Relaxed point defects in Ag2SnTeS2 (Imm2)

Each is one defect in a periodic cell, named by the atoms that it adds and removes. Nearby atoms may have rearranged, and its site needn't be the most stable one. Unless it was free, the lattice is the bulk crystal's, which may come from another functional.

Te in place of one Ag atom (Ag15S16Sn8Te9, charge +3), loosely relaxed in r2SCAN:
48
Lattice="8.6273 0 -6.102 -8.6273 0 -6.102 0 12.4319 0" pbc="T T T"
Ag -0.045 8.471 -12.15
Sn -0.002 12.278 -11.676
Te -0.005 6.079 -10.551
S 0.011 1.987 -10.382
S 0.009 10.269 -10.391
Ag -2.197 2.241 -9.07
Ag -2.192 10.098 -9.13
Ag 2.218 10.105 -9.149
Ag 2.202 2.229 -9.045
Sn -2.174 6.183 -8.661
Sn 2.175 6.173 -8.678
S -6.336 4.186 -7.467
S 6.327 4.207 -7.485
S 2.114 8.244 -7.473
Te -6.478 0.045 -7.4
Te 6.474 0.065 -7.395
S -2.159 4.133 -7.424
S 2.147 4.136 -7.42
S -2.115 8.247 -7.439
S -6.475 8.354 -7.357
S 6.413 8.381 -7.368
Te -2.145 12.395 -7.424
Te 2.152 12.373 -7.418
Ag -4.247 8.61 -6.154
Ag -0.006 3.93 -6.122
Ag 0.015 8.509 -6.059
Ag 4.195 8.6 -6.098
Ag -4.22 3.969 -5.998
Ag 4.226 3.966 -6.02
Sn -4.282 0.036 -5.586
Sn -0.001 -0.001 -5.583
Sn 4.286 0.028 -5.577
S 0.009 2.087 -4.385
Te -0.006 6.21 -4.366
Te -4.299 6.299 -4.401
Te 4.286 6.278 -4.383
S -4.295 10.395 -4.373
S -0.002 10.366 -4.356
S -4.326 2.088 -4.333
S 4.329 2.091 -4.344
S 4.303 10.392 -4.348
Ag -2.145 2.302 -3.112
Ag 2.163 2.274 -3.093
Ag -2.148 10.203 -3.023
Ag 2.144 10.168 -3.016
Sn -2.162 6.383 -2.573
Sn 2.142 6.358 -2.567
Te -0.006 3.445 -0.344

Te in place of one Ag atom (Ag15S16Sn8Te9, charge +1), loosely relaxed in r2SCAN:
48
Lattice="8.6273 0 -6.102 -8.6273 0 -6.102 0 12.4319 0" pbc="T T T"
Ag -0.016 8.355 -11.983
Sn 0.005 12.38 -11.718
S 0.01 2.118 -10.5
S -0.001 10.369 -10.429
Te -0.012 6.13 -10.29
Ag -2.161 10.168 -9.116
Ag 2.175 10.161 -9.142
Ag -2.113 2.368 -9.026
Ag 2.121 2.358 -9.014
Sn -2.168 6.306 -8.531
Sn 2.146 6.305 -8.532
S -6.279 4.061 -7.654
S 6.261 4.059 -7.67
Te -2.156 0.03 -7.429
Te 2.168 0.013 -7.43
S -6.547 8.284 -7.374
S 6.517 8.286 -7.37
Te -6.474 12.426 -7.441
Te 6.485 12.427 -7.44
S -2.216 4.22 -7.335
S 2.194 4.221 -7.332
S -2.201 8.372 -7.335
S 2.18 8.377 -7.345
Ag -0.012 3.946 -6.119
Ag -4.394 8.547 -6.085
Ag -0.009 8.516 -6.082
Ag 4.356 8.536 -6.076
Ag -4.339 3.985 -5.972
Ag 4.325 3.981 -5.984
Sn -4.328 12.418 -5.61
Sn 0.007 12.402 -5.616
Sn 4.339 12.41 -5.609
S -4.443 2.044 -4.382
S 4.453 2.042 -4.391
S 0.01 2.053 -4.42
Te -0.011 6.214 -4.371
S 0.002 10.372 -4.353
Te -4.379 6.29 -4.342
Te 4.357 6.277 -4.342
S -4.296 10.385 -4.349
S 4.312 10.38 -4.343
Ag -2.209 2.11 -3.281
Ag 2.229 2.12 -3.27
Ag -2.144 10.14 -3.009
Ag 2.156 10.138 -3.018
Sn -2.191 6.296 -2.579
Sn 2.168 6.292 -2.58
Te -0.009 3.477 -0.551

Te in place of one Ag atom (Ag15S16Sn8Te9, charge +2, atomic moments summing to 0.7 μB), loosely relaxed in r2SCAN:
48
Lattice="8.6273 0 -6.102 -8.6273 0 -6.102 0 12.4319 0" pbc="T T T"
Ag -0.031 8.449 -12.123
Sn 0.002 12.288 -11.701
Te -0.013 6.155 -10.46
S 0.01 2.008 -10.426
S 0.003 10.299 -10.401
Ag -2.172 2.277 -9.058
Ag -2.183 10.118 -9.127
Ag 2.205 10.12 -9.149
Ag 2.177 2.267 -9.038
Sn -2.174 6.234 -8.606
Sn 2.158 6.232 -8.619
S -6.316 4.15 -7.533
S 6.309 4.155 -7.548
Te -6.47 0.024 -7.417
Te 6.474 0.035 -7.415
S -2.174 4.161 -7.398
S 2.157 4.166 -7.398
S -6.498 8.33 -7.375
S -2.149 8.292 -7.392
S 2.136 8.295 -7.412
S 6.453 8.341 -7.377
Te -2.148 12.412 -7.427
Te 2.156 12.397 -7.423
Ag -0.008 3.937 -6.116
Ag 0.001 8.509 -6.056
Ag -4.31 8.575 -6.128
Ag 4.266 8.564 -6.093
Ag -4.253 3.977 -5.987
Ag 4.249 3.974 -6.01
Sn -4.296 0.007 -5.591
Sn 4.303 -0.001 -5.586
Sn 0.004 12.415 -5.59
S -4.367 2.069 -4.358
S 0.012 2.073 -4.396
S 4.372 2.071 -4.369
Te -0.012 6.21 -4.371
Te -4.334 6.293 -4.377
Te 4.316 6.275 -4.365
S -4.296 10.383 -4.364
S 0 10.368 -4.349
S 4.308 10.382 -4.347
Ag -2.169 2.242 -3.173
Ag 2.189 2.228 -3.151
Ag -2.146 10.187 -3.019
Ag 2.151 10.172 -3.021
Sn 2.145 6.342 -2.58
Sn -2.167 6.351 -2.582
Te -0.001 3.491 -0.368

Te in place of one Sn atom (Ag16S16Sn7Te9, charge +1, atomic moments summing to 0.7 μB), loosely relaxed in r2SCAN:
48
Lattice="8.6273 0 -6.102 -8.6273 0 -6.102 0 12.4319 0" pbc="T T T"
Ag 0.003 3.921 -12.176
Ag -0.009 8.509 -12.181
Te 0.002 -0.001 -11.608
Te 0 6.216 -10.492
S 0.001 2.108 -10.386
S -0.002 10.321 -10.389
Ag -2.197 2.302 -9.106
Ag 2.189 2.291 -9.098
Ag -2.188 10.138 -9.093
Ag 2.192 10.128 -9.104
Sn -2.165 6.212 -8.641
Sn 2.164 6.217 -8.642
Te -6.374 0.005 -7.551
Te 6.379 12.418 -7.55
Te -2.128 0.004 -7.413
S -6.475 4.14 -7.428
S 6.476 4.136 -7.425
S -2.147 4.155 -7.407
S 2.147 4.157 -7.412
S -6.478 8.291 -7.425
S -2.147 8.271 -7.409
S 2.147 8.274 -7.407
S 6.471 8.287 -7.431
Te 2.131 12.427 -7.413
Ag -4.317 3.944 -6.102
Ag 0.005 3.923 -6.067
Ag 4.315 3.943 -6.106
Ag -4.318 8.484 -6.105
Ag -0.003 8.505 -6.066
Ag 4.316 8.478 -6.098
Sn -4.303 0.001 -5.635
Sn 0.002 12.43 -5.574
Sn 4.305 12.425 -5.634
S -4.34 2.062 -4.403
S -0.001 2.062 -4.355
S 4.34 2.059 -4.408
Te -4.307 6.214 -4.377
Te 0 6.214 -4.38
Te 4.304 6.21 -4.374
S -4.342 10.369 -4.407
S 0.002 10.366 -4.355
S 4.343 10.364 -4.403
Ag -2.194 2.285 -3.069
Ag 2.194 2.298 -3.078
Ag -2.194 10.13 -3.083
Ag 2.197 10.139 -3.071
Sn -2.145 6.21 -2.538
Sn 2.143 6.216 -2.536

Ag in place of one S atom (Ag17S15Sn8Te8, charge +1), loosely relaxed in r2SCAN:
48
Lattice="8.6273 0 -6.102 -8.6273 0 -6.102 0 12.4319 0" pbc="T T T"
Sn 0.011 0.351 -11.388
S -0.002 10.471 -10.568
Te -0.004 5.709 -10.474
Ag 0.002 2.869 -10.256
Ag -2.127 10.066 -9.301
Ag 2.136 10.06 -9.33
Ag -2.589 2.225 -8.798
Ag 2.589 2.209 -8.795
Sn 2.161 6.137 -8.652
Sn -2.162 6.142 -8.646
S -6.318 4.125 -7.49
S 6.303 4.136 -7.505
S -2.09 8.245 -7.511
S 2.095 8.244 -7.524
S -6.407 8.267 -7.384
S 6.414 8.278 -7.379
Te -2.135 12.288 -7.439
Te 2.157 12.269 -7.437
Te 6.59 0.008 -7.336
S -2.148 4.127 -7.325
S 2.141 4.12 -7.333
Te -6.577 12.42 -7.343
Ag -4.2 8.532 -6.126
Ag 0.006 8.52 -6.097
Ag 4.194 8.51 -6.127
Ag 0.001 3.935 -6
Ag 4.273 3.944 -5.979
Ag -4.278 3.956 -5.971
Sn -4.346 12.372 -5.648
Sn 0.006 12.416 -5.587
Sn 4.37 12.36 -5.64
S -4.3 2.007 -4.405
S 0.009 2.042 -4.357
S 4.307 2.001 -4.407
Te 4.33 6.237 -4.387
Te -4.334 6.254 -4.39
Te -0.001 6.253 -4.366
S -4.255 10.348 -4.363
S 4.273 10.332 -4.365
S 0.001 10.358 -4.36
Ag -2.15 2.164 -3.024
Ag 2.17 2.157 -3.013
Ag 2.131 10.144 -2.994
Ag -2.12 10.167 -2.98
Sn 2.182 6.246 -2.563
Sn -2.185 6.261 -2.565
Ag -0.011 3.969 -0.815
Ag 0.009 8.946 -0.372

Ag in place of one S atom (Ag17S15Sn8Te8, charge -1), relaxed in r2SCAN:
48
Lattice="8.6273 0 -6.102 -8.6273 0 -6.102 0 12.4319 0" pbc="T T T"
Sn 0.36 0.225 -11.513
S 0.03 10.332 -10.707
Te -0.065 6.425 -10.438
Ag 0.178 1.786 -9.288
Ag -2.008 10.315 -9.207
Ag 1.719 9.927 -8.951
Ag -2.85 2.657 -8.917
Ag 2.927 2.261 -8.795
Sn 2.089 6.168 -8.632
Sn -2.257 6.393 -8.634
Te -1.686 0.36 -7.873
S 1.905 4.044 -7.464
S -6.516 4.081 -7.466
S 6.454 4.086 -7.481
S -6.315 8.252 -7.522
S -2.357 8.477 -7.457
S 6.445 8.22 -7.408
Te -6.319 12.243 -7.412
Te 2.3 12.289 -7.391
S -2.16 4.379 -7.321
Te 6.745 12.405 -7.317
S 2.116 8.109 -7.236
Ag 4.2 3.828 -6.394
Ag -0.168 8.671 -6.269
Ag -4.342 3.605 -6.247
Ag 4.353 8.452 -5.975
Ag -0.1 3.963 -5.811
Ag -4.341 8.424 -5.777
Sn 0.037 0.109 -5.69
Sn -3.927 11.861 -5.615
Sn 4.509 12.322 -5.65
S -4.259 1.785 -4.559
S 4.217 2.05 -4.56
S -0.142 10.453 -4.473
Te -4.394 5.954 -4.357
Te 4.293 6.05 -4.426
Te -0.054 6.372 -4.38
S 0.003 2.032 -4.264
S 4.325 10.344 -4.318
S -4.58 10.117 -3.955
Ag 1.999 10.146 -3.146
Ag -2.327 2.09 -3.013
Ag -2.263 10.186 -3
Ag 2.222 2.051 -2.912
Sn -2.217 6.189 -2.575
Sn 2.14 6.174 -2.59
Ag 0.108 8.672 -0.384
Ag -0.032 4.467 -0.157

Ag in place of one Te atom (Ag17S16Sn8Te7, charge +1), relaxed in r2SCAN:
48
Lattice="8.6273 0 -6.102 -8.6273 0 -6.102 0 12.4319 0" pbc="T T T"
Sn 0 12.429 -11.699
Ag -0.004 6.216 -10.697
S 0.009 2.069 -10.466
S -0.013 10.357 -10.465
Ag -2.166 2.32 -9.136
Ag 2.184 2.326 -9.119
Ag -2.188 10.103 -9.117
Ag 2.16 10.108 -9.133
Sn -2.022 6.219 -8.8
Sn 2.014 6.21 -8.8
S -2.146 4.198 -7.465
S 2.139 8.229 -7.464
Te -2.146 -0.001 -7.428
Te 6.461 0.001 -7.406
S 2.153 4.205 -7.447
S -2.159 8.223 -7.448
Te -6.462 12.426 -7.405
Te 2.145 12.43 -7.429
S -6.436 4.169 -7.33
S 6.44 4.173 -7.33
S -6.443 8.254 -7.33
S 6.431 8.258 -7.328
Ag -0.001 3.935 -6.151
Ag -0.005 8.497 -6.153
Ag 4.246 3.937 -6.055
Ag -4.232 3.963 -6.054
Ag -4.25 8.493 -6.053
Ag 4.225 8.465 -6.054
Sn -4.288 0.007 -5.588
Sn 0 12.43 -5.581
Sn 4.286 12.419 -5.589
S -4.283 2.076 -4.359
S 0.004 2.083 -4.38
S 4.292 2.055 -4.36
Te -4.294 6.225 -4.358
Te 4.281 6.203 -4.358
S -0.005 10.345 -4.379
S -4.295 10.372 -4.357
S 4.28 10.351 -4.359
Te 0.001 6.217 -4.337
Ag -2.129 2.299 -2.991
Ag 2.14 2.29 -2.988
Ag -2.141 10.135 -2.989
Ag 2.129 10.127 -2.99
Sn -2.157 6.216 -2.513
Sn 2.152 6.211 -2.513
Ag 0.002 3.747 -0.176
Ag -0.006 8.68 -0.176

Ag in place of one Te atom (Ag17S16Sn8Te7, charge -1), loosely relaxed in r2SCAN:
48
Lattice="8.6273 0 -6.102 -8.6273 0 -6.102 0 12.4319 0" pbc="T T T"
Sn -0.002 12.429 -11.687
Ag -0.002 6.212 -10.793
S 0.002 2.058 -10.463
S -0.005 10.368 -10.462
Ag 2.154 2.334 -9.095
Ag -2.156 2.352 -9.108
Ag -2.158 10.098 -9.09
Ag 2.151 10.078 -9.104
Sn -2.009 6.221 -8.995
Sn 2.003 6.208 -8.997
S -2.146 4.265 -7.499
S 2.141 4.254 -7.498
S -2.146 8.174 -7.497
S 2.142 8.162 -7.498
Te -2.148 0.004 -7.398
Te 6.441 0 -7.39
Te -6.446 12.426 -7.388
Te 2.145 12.426 -7.398
S -6.433 4.175 -7.302
S 6.421 4.183 -7.305
S -6.427 8.245 -7.306
S 6.427 8.253 -7.301
Ag -0.002 3.957 -6.18
Ag -0.002 8.473 -6.182
Ag -4.189 3.958 -6.048
Ag 4.182 3.972 -6.037
Ag -4.188 8.456 -6.037
Ag 4.184 8.466 -6.046
Sn -0.001 12.43 -5.556
Sn -4.282 12.429 -5.538
Sn 4.279 12.43 -5.539
S -0.001 2.1 -4.374
S -0.001 10.328 -4.374
S -4.304 2.074 -4.336
S 4.302 2.074 -4.336
Te -4.156 6.207 -4.34
Te 0 6.216 -4.326
Te 4.149 6.222 -4.339
S -4.306 10.353 -4.335
S 4.302 10.353 -4.337
Ag -2.139 2.318 -2.974
Ag 2.137 2.312 -2.973
Ag -2.139 10.113 -2.975
Ag 2.14 10.111 -2.975
Sn -2.141 6.219 -2.501
Sn 2.138 6.209 -2.501
Ag -0.009 3.74 -0.188
Ag 0.002 8.685 -0.185

Ag in place of one Te atom (Ag17S16Sn8Te7, charge -3), loosely relaxed in r2SCAN:
48
Lattice="8.6273 0 -6.102 -8.6273 0 -6.102 0 12.4319 0" pbc="T T T"
Sn -0.002 12.427 -10.93
Ag -0.002 6.215 -10.67
S -0.001 2.685 -10.45
S -0.003 9.74 -10.454
Ag -2.113 2.387 -9.133
Ag 2.113 2.397 -9.139
Ag -2.112 10.033 -9.135
Ag 2.107 10.042 -9.131
Sn -1.98 6.2 -8.854
Sn 1.972 6.228 -8.851
Te 2.169 0.005 -7.48
S -6.415 4.171 -7.468
S 6.409 4.192 -7.455
S -6.413 8.233 -7.458
S 6.408 8.258 -7.469
Te -2.171 12.422 -7.48
S -2.224 4.241 -7.386
S 2.209 4.254 -7.397
S -2.214 8.172 -7.397
S 2.22 8.188 -7.385
Te -6.653 0.002 -7.238
Te 6.65 12.428 -7.237
Ag -0.003 3.928 -6.217
Ag -0.002 8.502 -6.218
Ag -4.315 3.922 -5.996
Ag 4.299 3.943 -6.008
Ag -4.304 8.485 -6.008
Ag 4.31 8.506 -5.994
Sn 4.365 0 -5.65
Sn -4.367 12.426 -5.65
Sn -0.001 12.43 -5.66
S -0.003 2.057 -4.418
Te -4.299 6.208 -4.377
Te -0.003 6.216 -4.399
Te 4.288 6.219 -4.372
S 0.001 10.371 -4.418
S -4.293 2.008 -4.332
S 4.304 2.023 -4.345
S -4.308 10.403 -4.344
S 4.292 10.42 -4.33
Ag -2.126 2.176 -2.952
Ag 2.138 2.162 -2.983
Ag -2.14 10.269 -2.984
Ag 2.124 10.253 -2.953
Sn -2.196 6.221 -2.645
Sn 2.192 6.205 -2.65
Ag -0.003 3.983 -0.298
Ag -0.002 8.445 -0.309

Ag in place of one Sn atom (Ag17S16Sn7Te8, charge -3), loosely relaxed in r2SCAN:
48
Lattice="8.6273 0 -6.102 -8.6273 0 -6.102 0 12.4319 0" pbc="T T T"
Ag 0.013 3.875 -12.172
Ag -0.03 8.558 -12.172
Ag 0.003 -0.001 -11.581
S 0.002 2.176 -10.414
Te -0.002 6.216 -10.427
S 0 10.254 -10.414
Ag -2.091 2.293 -9.141
Ag 2.091 2.303 -9.137
Ag -2.086 10.127 -9.133
Ag 2.089 10.133 -9.135
Sn -2.135 6.215 -8.6
Sn 2.135 6.212 -8.601
S -6.512 4.123 -7.492
S 6.514 4.124 -7.483
S -6.519 8.302 -7.479
S 6.507 8.306 -7.495
Te -6.54 0.002 -7.409
Te 2.195 -0.001 -7.435
S -2.205 4.165 -7.365
S 2.207 4.165 -7.359
S -2.208 8.262 -7.358
S 2.205 8.261 -7.364
Te -2.192 12.429 -7.434
Te 6.544 12.425 -7.406
Ag -4.395 3.895 -6.098
Ag 0 3.912 -6.108
Ag 4.4 3.915 -6.087
Ag -4.404 8.514 -6.088
Ag -0.001 8.514 -6.108
Ag 4.393 8.53 -6.094
Sn -4.44 12.429 -5.688
Sn 0.002 12.429 -5.682
Sn 4.44 12.427 -5.688
S -4.345 2.038 -4.392
S -0.001 2.035 -4.398
S 4.351 2.041 -4.398
Te -4.365 6.202 -4.374
Te 0.002 6.214 -4.393
Te 4.366 6.224 -4.37
S -4.352 10.386 -4.397
S 0.003 10.392 -4.398
S 4.347 10.387 -4.389
Ag -2.198 2.154 -3.029
Ag 2.202 2.157 -3.044
Ag -2.201 10.276 -3.047
Ag 2.201 10.268 -3.026
Sn -2.171 6.211 -2.555
Sn 2.172 6.217 -2.553

Ag in place of one Sn atom (Ag17S16Sn7Te8, charge -2, atomic moments summing to 0.8 μB), loosely relaxed in r2SCAN:
48
Lattice="8.6273 0 -6.102 -8.6273 0 -6.102 0 12.4319 0" pbc="T T T"
Ag 0 -0.001 -11.184
S 0.003 2.286 -10.499
S -0.002 10.144 -10.498
Te 0 6.215 -10.446
Ag -2.102 2.304 -9.212
Ag 2.106 2.321 -9.21
Ag -2.105 10.105 -9.209
Ag 2.103 10.124 -9.212
Sn -2.139 6.212 -8.619
Sn 2.138 6.215 -8.618
Te 2.171 0.002 -7.455
S -6.464 4.127 -7.497
S 6.461 4.129 -7.494
S -6.462 8.299 -7.494
S 6.463 8.301 -7.497
Te -2.171 12.426 -7.457
S -2.188 4.142 -7.407
S 2.187 4.149 -7.4
S -2.189 8.277 -7.399
S 2.188 8.285 -7.407
Te 6.628 0 -7.262
Te -6.628 12.428 -7.262
Ag -4.361 3.888 -6.077
Ag -0.003 3.915 -6.103
Ag 4.362 3.899 -6.071
Ag -4.364 8.527 -6.069
Ag 0.001 8.512 -6.105
Ag 4.36 8.539 -6.075
Sn 4.394 -0.001 -5.693
Sn -4.395 12.429 -5.693
Sn 0 12.43 -5.664
S -4.297 2.02 -4.371
S 0.002 2.038 -4.39
S 4.299 2.024 -4.373
Te -4.359 6.206 -4.392
Te -0.001 6.214 -4.387
Te 4.358 6.219 -4.392
S -4.298 10.404 -4.372
S -0.001 10.389 -4.391
S 4.298 10.408 -4.371
Ag -2.164 2.101 -2.985
Ag 2.169 2.091 -2.982
Ag -2.168 10.335 -2.983
Ag 2.165 10.327 -2.985
Sn -2.18 6.214 -2.57
Sn 2.179 6.214 -2.571
Ag 0.003 3.971 -0.098
Ag -0.004 8.46 -0.099

Sn in place of one S atom (Ag16S15Sn9Te8, charge -2), loosely relaxed in r2SCAN:
48
Lattice="8.6273 0 -6.102 -8.6273 0 -6.102 0 12.4319 0" pbc="T T T"
Sn -0.016 0.039 -11.426
S 0.001 10.139 -10.627
Te -0.001 6.239 -10.404
Sn 0.013 2.476 -10.14
Ag -2.028 10.173 -9.154
Ag 2.008 10.177 -9.131
Ag -2.408 2.37 -9.018
Ag 2.438 2.398 -9.012
Sn -2.155 6.306 -8.586
Sn 2.16 6.301 -8.592
Te -2.197 0.052 -7.5
Te 2.187 0.07 -7.515
S -6.494 4.141 -7.469
S 6.489 4.125 -7.478
S -6.44 8.238 -7.521
S 6.462 8.244 -7.54
S -2.168 8.367 -7.36
S 2.17 8.355 -7.358
Te -6.534 12.336 -7.394
Te 6.524 12.318 -7.398
S -2.262 4.281 -7.304
S 2.25 4.285 -7.294
Ag -0.01 3.932 -6.177
Ag -4.427 3.812 -6.067
Ag 4.422 3.832 -6.062
Ag -4.37 8.516 -6.08
Ag 4.379 8.542 -6.11
Ag -0.004 8.494 -6.031
Sn -0.001 0.046 -5.711
Sn -4.346 12.331 -5.628
Sn 4.339 12.362 -5.638
Te 4.485 6.22 -4.476
S -4.189 1.983 -4.387
S 4.198 2.003 -4.377
S 0.001 2.078 -4.444
Te -4.448 6.187 -4.45
Te 0.006 6.182 -4.397
S 0.019 10.446 -4.42
S -4.391 10.312 -4.308
S 4.38 10.328 -4.337
Ag -2.159 10.162 -3.127
Ag 2.193 10.165 -3.087
Ag -2.085 2.149 -2.958
Ag 2.084 2.171 -2.959
Sn 2.256 6.174 -2.66
Sn -2.22 6.168 -2.648
Ag 0.003 3.965 -0.155
Ag 0.008 8.345 -0.202

Sn in place of one S atom (Ag16S15Sn9Te8, charge -1, atomic moments summing to 0.6 μB), relaxed in r2SCAN:
48
Lattice="8.6273 0 -6.102 -8.6273 0 -6.102 0 12.4319 0" pbc="T T T"
Sn -0.017 12.409 -11.338
S 0.002 10.088 -10.563
Te 0.007 6.27 -10.414
Sn 0.004 2.533 -10.182
Ag -2.08 10.145 -9.15
Ag -2.43 2.348 -9.07
Ag 2.428 2.363 -9.074
Ag 2.07 10.155 -9.134
Sn -2.164 6.27 -8.598
Sn 2.178 6.271 -8.595
Te -2.205 0.028 -7.5
Te 2.19 0.049 -7.512
S -6.447 4.127 -7.494
S 6.458 4.126 -7.49
S -6.428 8.26 -7.508
S 6.444 8.257 -7.518
S -2.169 8.323 -7.369
S 2.18 8.328 -7.371
Te 6.564 12.336 -7.367
Te -6.583 12.354 -7.353
S -2.223 4.232 -7.339
S 2.248 4.241 -7.326
Ag 0.01 3.922 -6.181
Ag -4.384 3.847 -6.067
Ag 4.408 3.858 -6.052
Ag -4.349 8.495 -6.059
Ag 0.003 8.514 -6.061
Ag 4.363 8.512 -6.075
Sn -0.002 0.031 -5.706
Sn 4.346 12.372 -5.657
Sn -4.364 12.37 -5.648
S -0.005 2.071 -4.452
S -4.16 1.995 -4.4
S 4.164 1.998 -4.398
Te -4.375 6.176 -4.406
Te 0.01 6.191 -4.405
Te 4.387 6.198 -4.405
S 0.009 10.431 -4.416
S -4.353 10.347 -4.345
S 4.347 10.349 -4.348
Ag -2.159 10.184 -3.102
Ag 2.174 10.201 -3.072
Ag -2.068 2.137 -2.962
Ag 2.063 2.138 -2.976
Sn -2.187 6.19 -2.625
Sn 2.202 6.196 -2.621
Ag 0.007 4.151 -0.205
Ag 0.005 8.378 -0.212

Sn in place of one Te atom (Ag16S16Sn9Te7, charge -2), relaxed in r2SCAN:
48
Lattice="8.6273 0 -6.102 -8.6273 0 -6.102 0 12.4319 0" pbc="T T T"
Sn -0.001 12.429 -11.07
Sn -0.003 6.214 -10.741
S 0.007 2.592 -10.488
S -0.009 9.835 -10.489
Ag -2.107 2.36 -9.128
Ag 2.103 2.361 -9.101
Ag -2.102 10.07 -9.098
Ag 2.102 10.07 -9.126
Sn -1.977 6.209 -8.657
Sn 1.972 6.22 -8.659
Te -2.187 0.003 -7.47
S -6.418 4.138 -7.535
S 6.417 4.139 -7.538
S -6.425 8.288 -7.536
S 6.409 8.288 -7.537
Te 2.183 12.426 -7.469
S -2.23 4.181 -7.341
S 2.226 4.196 -7.334
S -2.231 8.232 -7.333
S 2.225 8.247 -7.342
Te -6.651 12.428 -7.264
Te 6.649 12.431 -7.263
Ag -0.002 3.918 -6.167
Ag -0.003 8.508 -6.167
Ag -4.375 3.931 -6.004
Ag 4.381 3.948 -6.007
Ag -4.386 8.479 -6.006
Ag 4.369 8.499 -6.004
Sn 4.387 0.001 -5.653
Sn -4.39 12.426 -5.653
Sn -0.002 12.43 -5.661
S -0.001 2.041 -4.41
S 4.329 2.021 -4.356
Te -0.006 6.214 -4.399
Te 4.4 6.22 -4.352
S -4.332 10.406 -4.355
S -0.001 10.386 -4.41
S -4.335 2.01 -4.349
Te -4.398 6.208 -4.347
S 4.334 10.418 -4.348
Ag -2.155 2.146 -3.038
Ag 2.154 2.146 -3.039
Ag -2.155 10.281 -3.04
Ag 2.155 10.28 -3.039
Sn -2.213 6.215 -2.647
Sn 2.203 6.212 -2.645
Ag 0 4.064 -0.242
Ag -0.01 8.364 -0.244

Sn in place of one Ag atom (Ag15S16Sn9Te8, charge +3), loosely relaxed in r2SCAN:
48
Lattice="8.6273 0 -6.102 -8.6273 0 -6.102 0 12.4319 0" pbc="T T T"
Sn -0.003 4.021 -12.125
Sn 0 12.344 -11.865
S -0.004 2.122 -10.573
Te -0.008 6.348 -10.446
S 0.003 10.436 -10.435
Ag -2.194 10.156 -9.163
Ag 2.207 10.151 -9.173
Ag -2.181 2.233 -9.093
Ag 2.168 2.22 -9.084
Sn -2.297 6.191 -8.579
Sn 2.283 6.19 -8.584
S -2.115 8.285 -7.461
S 2.1 8.284 -7.466
S -6.556 4.125 -7.381
S -2.175 4.109 -7.415
S 2.168 4.109 -7.419
S 6.552 4.119 -7.388
S -6.457 8.31 -7.364
S 6.438 8.305 -7.362
Te -6.41 12.426 -7.45
Te -2.128 12.402 -7.431
Te 2.133 12.391 -7.43
Te 6.411 12.424 -7.45
Ag -4.291 3.898 -6.062
Ag 0 3.897 -6.123
Ag 4.296 3.891 -6.081
Ag -4.256 8.519 -6.116
Ag -0.008 8.534 -6.059
Ag 4.228 8.509 -6.107
Ag 8.612 8.625 -6.112
Sn -4.273 12.424 -5.588
Sn 0.003 12.414 -5.577
Sn 4.276 12.419 -5.585
S -4.337 2.059 -4.353
S 0.002 2.076 -4.385
S 4.327 2.06 -4.36
Te -4.261 6.206 -4.375
Te -0.005 6.196 -4.409
Te 4.25 6.194 -4.372
S 4.294 10.347 -4.383
S -4.287 10.351 -4.387
S 0 10.363 -4.337
Ag -2.151 2.204 -3.087
Ag 2.15 2.216 -3.075
Ag -2.156 10.138 -3.031
Ag 2.16 10.14 -3.035
Sn -2.112 6.324 -2.569
Sn 2.1 6.326 -2.568

Sn in place of one Ag atom (Ag15S16Sn9Te8, charge +1), loosely relaxed in r2SCAN:
48
Lattice="8.6273 0 -6.102 -8.6273 0 -6.102 0 12.4319 0" pbc="T T T"
Sn 0.002 12.262 -11.587
Te -0.009 6.048 -10.581
S -0.002 10.169 -10.456
S 0.009 1.766 -10.128
Ag 2.29 2.243 -9.073
Ag -2.279 2.255 -9.09
Ag -2.152 10.119 -9.115
Ag 2.159 10.118 -9.129
Sn -2.17 6.177 -8.681
Sn 2.16 6.173 -8.686
S -6.325 4.284 -7.474
S 6.305 4.29 -7.494
S 2.115 8.226 -7.454
S -6.467 8.373 -7.453
Te -6.511 0.055 -7.356
Te 6.514 0.07 -7.354
S -2.14 4.137 -7.438
S 2.129 4.137 -7.436
S -2.129 8.225 -7.443
S 6.44 8.377 -7.445
Te -2.172 12.398 -7.405
Te 2.177 12.386 -7.401
Ag -4.294 8.598 -6.168
Ag 4.26 8.579 -6.153
Ag -0.005 3.929 -6.089
Ag -0.004 8.517 -6.075
Ag -4.231 3.972 -6.017
Ag 4.225 3.963 -6.022
Sn -4.309 0.007 -5.57
Sn 0.002 0.012 -5.591
Sn 4.313 0 -5.57
S -4.27 2.083 -4.361
S 0.009 2.082 -4.364
S 4.273 2.078 -4.363
Te -0.01 6.228 -4.392
Te -4.342 6.307 -4.448
Te 4.329 6.29 -4.435
S -4.325 10.375 -4.357
S -0.002 10.382 -4.367
S 4.334 10.368 -4.356
Ag 2.162 10.261 -3.063
Ag -2.12 2.336 -3.023
Ag 2.132 2.328 -3.002
Ag -2.156 10.273 -3.046
Sn -2.197 6.366 -2.622
Sn 2.177 6.354 -2.616
Sn -0.014 3.496 -0.142
Ag -0.014 8.397 -0.074
